Relaxed point defects in Ag2CdSnSeS3 (Cm)

Each is one defect in a periodic cell, named by the atoms that it adds and removes. Nearby atoms may have rearranged, and its site needn't be the most stable one. Unless it was free, the lattice is the bulk crystal's, which may come from another functional.

Sn in place of one Se atom (Ag12Cd6S18Se5Sn7, charge -1, atomic moments summing to 0.6 μB), relaxed in r2SCAN+rVV10:
48
Lattice="8.1808 -4.0459 -5.9978 -8.2478 4.0459 -6.0034 8.2143 8.0919 0.0028" pbc="T T T"
S 2.055 2.112 -10.649
S 6.024 6.198 -10.626
Sn 1.97 4.007 -9.157
Cd 6.053 4.124 -9.193
Cd 1.791 0.001 -9.121
Sn 6.168 8.079 -9.001
S 4.053 0.077 -7.76
S -0.014 3.927 -7.759
S 8.204 4.171 -7.761
S 4.014 8.043 -7.766
Se 3.952 4.062 -7.565
Se 12.175 4.061 -7.589
Se 8.063 0.01 -7.47
Se -4.209 4.017 -7.51
Se -0.209 8.073 -7.488
Sn -0.033 0.001 -7.097
Ag 4.082 -1.796 -6.138
Ag 8.128 2.313 -6.095
Ag 0.048 5.785 -6.095
Ag 4.214 9.843 -6.081
Ag 4.156 1.872 -6.04
Ag 12.21 1.922 -6.015
Ag -3.982 6.158 -5.958
Ag 4.117 6.274 -6.024
Ag 8.164 -2.201 -5.932
Ag -0.013 10.268 -5.933
Ag 0.109 2.396 -5.795
Ag 8.278 5.699 -5.793
S 2.125 10.035 -4.654
S 6.041 -2.163 -4.611
S 10.146 1.928 -4.58
S 2.036 6.142 -4.563
S 2.168 1.975 -4.456
S 6.15 2.105 -4.525
S -2.056 2.168 -4.532
S 6.113 5.925 -4.528
S -1.954 5.999 -4.534
S 10.354 6.143 -4.483
Cd 6.091 -0.081 -3.194
Sn 2.007 8.138 -3.17
Cd 6.159 8.096 -3.158
Cd 10.139 3.999 -3.082
Sn 2.018 -0.001 -3.04
Sn 6.027 4.017 -3.029
Sn -2.117 4.086 -3.044
Cd 1.999 4.101 -3.033
S 0.03 -0.01 -1.668
S 4.094 4.013 -1.592

Sn in place of one Ag atom (Ag11Cd6S18Se6Sn7, charge +3), loosely relaxed in r2SCAN+rVV10:
48
Lattice="8.1808 -4.0459 -5.9978 -8.2478 4.0459 -6.0034 8.2143 8.0919 0.0028" pbc="T T T"
S 1.912 2.081 -10.63
S 6.118 6.122 -10.584
Cd 1.974 -0.142 -9.086
Cd 6.062 4.02 -9.122
Sn 1.92 4.153 -9.059
Sn 6.136 7.964 -9.049
S 4.07 0.073 -7.655
S -0.039 4.038 -7.682
S 8.179 4.015 -7.7
S 4.15 8.099 -7.715
Se 8.091 0.105 -7.489
Se -4.202 3.936 -7.505
Se 3.931 4.043 -7.549
Se 12.128 4.066 -7.454
Se -0.088 8.076 -7.537
Se 8.111 8.099 -7.498
Sn 8.18 -2.021 -6.085
Ag 4.05 -1.807 -6.005
Ag 4.041 1.928 -5.958
Ag 12.337 1.851 -6.025
Ag -0.009 2.198 -6.012
Ag -0.005 5.908 -6.003
Ag 8.206 5.865 -6.027
Ag -4.089 6.121 -6.018
Ag 4.133 6.241 -6.008
Ag 0.006 10.184 -5.98
Ag 8.227 2.316 -5.901
Ag 4.168 9.85 -5.941
S 6.205 -2.122 -4.632
S 10.286 1.956 -4.579
S 6.109 2.163 -4.577
S 2.042 6.147 -4.566
S 2.07 9.976 -4.577
S 1.984 1.964 -4.515
S -2.014 2.06 -4.507
S -2.07 5.943 -4.55
S 6.173 6.003 -4.532
S 10.223 6.2 -4.539
Sn 2.097 0.033 -3.093
Cd 6.128 0.125 -3.107
Sn -2.213 4.008 -3.122
Cd 2.189 4.078 -3.135
Sn 6.14 4.069 -3.065
Cd 10.267 4.07 -3.122
Sn 1.986 8.063 -3.079
Cd 5.993 8.058 -3.079
S 4.194 4 -1.622
S 0.039 0.038 -1.539

Sn in place of one Ag atom (Ag11Cd6S18Se6Sn7, charge +1), relaxed in r2SCAN+rVV10:
48
Lattice="8.1808 -4.0459 -5.9978 -8.2478 4.0459 -6.0034 8.2143 8.0919 0.0028" pbc="T T T"
S 6.158 6.227 -10.542
S 2.126 2.198 -10.423
Cd 6.116 4.081 -9.116
Cd 2.009 0.002 -9.035
Sn 2.018 4.164 -8.99
Sn 6.027 8.091 -8.99
S 4.134 0.026 -7.626
Se 12.214 3.939 -7.603
S 0.03 4.048 -7.635
S 8.2 3.989 -7.643
S 4.051 8.084 -7.623
Se -4.342 4.074 -7.502
Se 4.038 4.137 -7.483
Se -0.127 8.139 -7.499
Se 8.068 8.104 -7.489
Se 8.079 -0.166 -7.431
Ag 4.245 -1.988 -6.177
Ag 0.008 10.411 -6.06
Ag 4.174 1.945 -6.019
Ag 8.21 2.104 -5.981
Ag 0.019 2.179 -5.972
Ag -0.068 5.949 -6.018
Ag 8.286 5.886 -6.01
Ag -4.087 6.275 -6.016
Ag 4.023 9.97 -5.993
Sn 8.188 -2.544 -5.892
Ag 12.341 1.844 -5.905
Ag 3.985 6.275 -5.887
S 6.148 5.903 -4.679
S 10.384 6.112 -4.687
S 2.087 1.976 -4.6
S -2.1 2.171 -4.62
S 10.253 1.98 -4.528
S 6.166 2.12 -4.509
S -2.071 5.973 -4.505
S 1.934 6.126 -4.498
S 1.995 10.053 -4.513
S 6.003 -2.017 -4.389
Cd 5.991 8.064 -3.365
Sn 2.079 -0.034 -3.265
Sn -2.119 4.025 -3.071
Cd 2.06 4.015 -3.063
Sn 6.135 4.085 -3.084
Cd 10.215 4.113 -3.113
Sn 1.96 8.088 -3.073
Cd 6.117 0.132 -2.957
S 8.203 7.89 -2.07
S 4.174 4.092 -1.66

Sn in place of one Ag atom (Ag11Cd6S18Se6Sn7, charge +2, atomic moments summing to 0.7 μB), loosely relaxed in r2SCAN+rVV10:
48
Lattice="8.1808 -4.0459 -5.9978 -8.2478 4.0459 -6.0034 8.2143 8.0919 0.0028" pbc="T T T"
S 6.126 6.156 -10.572
S 2.042 2.121 -10.496
Cd 1.987 -0.094 -9.064
Cd 6.077 4.036 -9.134
Sn 1.976 4.141 -9.02
Sn 6.091 8.013 -9.038
S 4.104 0.053 -7.654
S -0.008 4.045 -7.669
S 8.185 4.02 -7.696
S 4.112 8.093 -7.683
Se 8.085 0.124 -7.533
Se -4.254 3.963 -7.502
Se 12.15 4.035 -7.495
Se 3.988 4.067 -7.506
Se -0.104 8.069 -7.525
Se 8.088 8.097 -7.498
Sn 8.192 -2.114 -6.049
Ag 4.088 -1.847 -6.048
Ag 12.341 1.849 -6.006
Ag 4.066 1.912 -5.967
Ag -0.003 2.192 -6.015
Ag -0.01 5.902 -5.983
Ag 8.204 5.874 -6.029
Ag -4.123 6.163 -6.047
Ag 4.121 6.255 -5.979
Ag 0.009 10.223 -5.995
Ag 8.227 2.3 -5.894
Ag 4.146 9.873 -5.938
S 10.288 1.945 -4.557
S 6.122 2.138 -4.552
S -2.091 5.968 -4.574
S 6.168 5.977 -4.554
S 2.035 6.153 -4.561
S 10.252 6.156 -4.59
S 2.052 10.004 -4.557
S 6.09 -2.091 -4.514
S 2.007 1.945 -4.54
S -2.029 2.095 -4.533
Sn 2.072 -0.014 -3.141
Cd 6.121 0.109 -3.053
Sn -2.176 4.042 -3.127
Cd 2.133 4.06 -3.139
Sn 6.136 4.062 -3.068
Cd 10.247 4.067 -3.12
Sn 1.982 8.073 -3.082
Cd 6.012 8.065 -3.137
S 4.174 4.03 -1.651
S 8.239 8.007 -1.726

Ag in place of one Cd atom (Ag33Cd15S48Se16Sn16, charge -1), relaxed in r2SCAN+rVV10:
128
Lattice="0 16.1838 0 -16.4285 0 -0.0056 -8.1473 8.0919 11.9984" pbc="T T T"
Ag -8.161 1.827 0.011
Ag -12.258 2.206 0.029
Ag -12.281 5.891 0.024
Ag -4.062 5.891 0.018
Ag -8.184 9.941 0.01
Ag -16.382 9.965 -0.003
Ag -12.295 10.262 0.004
Ag -12.247 13.955 0.048
Ag -4.055 13.967 0.012
Ag -16.385 1.786 0.083
Ag -16.377 14.363 0.069
S -6.135 2.134 1.449
S -14.338 2.157 1.42
S -2.029 6.174 1.449
S -14.333 14.061 1.431
S -10.222 1.937 1.465
S -2.062 1.935 1.478
S -14.357 6.027 1.462
S -6.152 5.989 1.452
S -10.247 6.168 1.461
S -10.258 10.037 1.463
S -2.039 10.037 1.457
S -14.362 10.191 1.463
S -6.148 10.216 1.452
S -6.14 14.068 1.454
S -10.213 14.27 1.466
S -2.055 14.28 1.473
Ag -14.43 16.199 2.771
Sn -14.397 4.043 2.877
Cd -10.295 4.046 2.907
Sn -6.188 4.056 2.923
Cd -2.054 4.058 2.895
Cd -14.387 8.109 2.923
Sn -10.295 8.101 2.923
Cd -6.172 8.102 2.895
Sn -2.075 8.102 2.917
Sn -6.187 12.144 2.927
Sn -14.397 12.169 2.884
Cd -10.296 12.159 2.908
Cd -2.053 12.158 2.897
Cd -6.177 16.194 2.88
Sn -10.322 16.195 2.954
Sn -2.06 16.197 2.978
S -12.327 16.186 4.238
S -16.361 4.058 4.303
S -8.157 4.055 4.323
S -12.254 8.095 4.335
S -4.049 8.096 4.32
S -16.361 12.132 4.309
S -8.157 12.131 4.327
S -4.08 16.19 4.326
Se -12.416 4.023 4.482
Se -4.185 4.042 4.484
Se -16.521 8.079 4.495
Se -8.292 8.088 4.488
Se -4.184 12.129 4.487
Se -12.415 12.157 4.487
Se -16.474 16.183 4.452
Se -8.276 16.182 4.478
Ag -16.347 5.868 6.021
Ag -8.133 5.892 6.029
Ag -20.466 6.217 5.996
Ag -12.24 6.19 5.984
Ag -20.457 9.934 6.023
Ag -12.245 9.967 6.001
Ag -16.346 10.268 5.99
Ag -8.139 10.262 6.019
Ag -16.348 14.019 5.968
Ag -8.141 13.992 6.011
Ag -20.465 14.316 5.998
Ag -12.231 14.401 5.964
Ag -12.234 17.94 5.974
Ag -20.462 18.021 6.024
Ag -16.345 18.331 5.953
Ag -8.141 18.351 5.999
S -14.316 6.177 7.444
S -18.425 14.07 7.437
S -10.228 14.075 7.446
S -14.319 14.266 7.433
S -14.319 18.128 7.434
S -18.416 18.31 7.431
S -10.229 18.307 7.437
S -18.435 5.985 7.456
S -10.222 5.983 7.461
S -6.104 6.176 7.471
S -14.322 10.039 7.451
S -6.107 10.035 7.476
S -18.423 10.21 7.454
S -10.223 10.213 7.461
S -6.114 14.26 7.465
S -6.117 18.136 7.471
Cd -18.481 8.097 8.903
Sn -14.364 8.106 8.91
Cd -10.243 8.097 8.901
Sn -6.145 8.103 8.949
Sn -18.474 12.149 8.911
Cd -14.352 12.164 8.878
Sn -10.254 12.151 8.92
Cd -6.146 12.153 8.921
Cd -18.456 16.19 8.864
Sn -14.365 16.196 8.896
Cd -10.236 16.193 8.878
Sn -6.153 16.195 8.925
Sn -18.478 20.225 8.911
Cd -14.353 20.235 8.873
Sn -10.254 20.224 8.918
Cd -6.147 20.246 8.923
S -16.339 8.095 10.304
S -8.128 8.095 10.329
S -20.436 12.148 10.315
S -12.233 12.145 10.311
S -16.336 16.191 10.302
S -8.125 16.187 10.323
S -20.439 20.232 10.32
S -12.236 20.229 10.308
Se -20.577 8.092 10.512
Se -12.371 8.085 10.483
Se -16.47 12.128 10.474
Se -8.271 12.092 10.502
Se -20.568 16.178 10.469
Se -12.365 16.177 10.467
Se -16.47 20.229 10.469
Se -8.272 20.27 10.503
Ag -12.206 10.268 11.986
Ag -24.52 14.283 11.977
Ag -16.331 14.313 11.983
Ag -12.215 18.352 11.992
Ag -16.311 22.413 11.986
